Relaxed structures from a DFT study of a free-standing (100) film of 6 cation layers cut from polar orthorhombic (Pca21) ZrO2; polar axis c, with 1 HCl taken up on each face per 26 Å² cell

They can include metastable forms, forms that only their symmetry keeps from distorting, and reference structures, such as a clean host or a free molecule. Many lattices were held, and may come from another functional. Learned potentials proposed many of the starting structures, and made any amorphous part.

A film (2 Cl, 2 H, 24 O and 12 Zr atoms), relaxed in r2SCAN+rVV10:
40
Lattice="5.0622 0 0 0 5.0847 0 0 0 31" pbc="T T F"
Cl 2.931 4.772 6.984
H 0.991 1.134 7.788
O 2.167 2.252 7.926
O 0.308 0.488 8.11
Zr 1.361 3.809 8.795
Zr 3.618 1.31 8.951
O 4.663 3.069 9.418
O 2.36 0.018 10.062
O 2.378 2.574 10.43
O 4.747 0.518 10.774
Zr 3.738 3.838 11.369
Zr 1.344 1.254 11.686
O 0.333 3.063 12.211
O 2.713 5.067 12.72
O 2.702 2.528 13.012
O 0.331 0.515 13.451
Zr 1.351 3.792 14.019
Zr 3.715 1.253 14.335
O 4.731 3.06 14.887
O 2.352 5.068 15.364
O 2.352 2.526 15.636
O 4.731 0.517 16.112
Zr 3.715 3.796 16.665
Zr 1.351 1.249 16.981
O 0.331 3.058 17.549
O 2.703 5.07 17.988
O 2.714 2.524 18.28
O 0.334 0.52 18.788
Zr 1.344 3.796 19.314
Zr 3.739 1.296 19.631
O 4.747 3.06 20.226
O 2.379 0.031 20.57
O 2.361 2.56 20.938
O 4.663 0.526 21.582
Zr 3.619 3.852 22.049
Zr 1.362 1.266 22.205
O 0.308 3.03 22.89
O 2.167 4.794 23.074
H 0.992 3.676 23.213
Cl 2.932 2.23 24.016

A film (2 Cl, 2 H, 24 O and 12 Zr atoms), relaxed in r2SCAN+rVV10:
40
Lattice="5.0622 0 0 0 5.0847 0 0 0 31.2" pbc="T T F"
Cl 2.924 4.795 7.009
H 0.984 1.157 7.813
O 2.16 2.275 7.952
O 0.3 0.511 8.136
Zr 1.353 3.831 8.821
Zr 3.611 1.333 8.977
O 4.655 3.092 9.444
O 2.353 0.04 10.088
O 2.371 2.596 10.456
O 4.739 0.539 10.799
Zr 3.732 3.859 11.394
Zr 1.337 1.274 11.71
O 0.326 3.083 12.237
O 2.707 0.002 12.745
O 2.695 2.547 13.039
O 0.324 0.534 13.475
Zr 1.345 3.811 14.045
Zr 3.707 1.27 14.361
O 4.727 3.076 14.913
O 2.346 0.001 15.391
O 2.351 2.543 15.665
O 4.725 0.533 16.134
Zr 3.717 3.81 16.692
Zr 1.34 1.27 17.007
O 0.329 3.072 17.571
O 2.699 0.004 18.017
O 2.709 2.542 18.319
O 0.32 0.518 18.798
Zr 1.356 3.826 19.348
Zr 3.715 1.272 19.654
O 4.769 3.033 20.247
O 2.378 0.028 20.614
O 2.385 2.563 20.985
O 4.694 0.494 21.553
Zr 3.741 3.82 22.04
Zr 1.278 1.432 22.259
O 0.204 2.947 22.881
O 2.203 4.859 23.14
H 2.027 4.473 24.008
Cl 2.804 2.321 24.191

A film (2 Cl, 2 H, 24 O and 12 Zr atoms), relaxed in r2SCAN+rVV10:
40
Lattice="5.0622 0 0 0 5.0847 0 0 0 31.3" pbc="T T F"
Cl 2.817 4.865 6.987
H 2.037 1.934 7.169
O 2.215 2.32 8.037
O 0.217 0.405 8.294
Zr 1.289 3.975 8.921
Zr 3.753 1.277 9.133
O 4.706 3.034 9.624
O 2.4 0.021 10.192
O 2.391 2.57 10.563
O 4.785 0.487 10.926
Zr 3.73 3.813 11.524
Zr 1.37 1.282 11.827
O 0.334 3.057 12.378
O 2.723 5.084 12.857
O 2.714 2.545 13.16
O 0.343 0.525 13.602
Zr 1.356 3.811 14.17
Zr 3.73 1.264 14.484
O 4.744 3.069 15.043
O 2.367 5.082 15.512
O 2.368 2.54 15.788
O 4.745 0.527 16.257
Zr 3.731 3.806 16.816
Zr 1.356 1.269 17.13
O 0.344 3.068 17.698
O 2.715 0.004 18.14
O 2.724 2.542 18.443
O 0.335 0.515 18.922
Zr 1.372 3.825 19.473
Zr 3.731 1.272 19.777
O 4.787 3.03 20.374
O 2.393 0.029 20.737
O 2.402 2.564 21.108
O 4.709 0.493 21.676
Zr 3.756 3.82 22.167
Zr 1.292 1.434 22.38
O 0.22 2.947 23.006
O 2.217 4.862 23.263
H 2.04 4.478 24.131
Cl 2.82 2.323 24.313
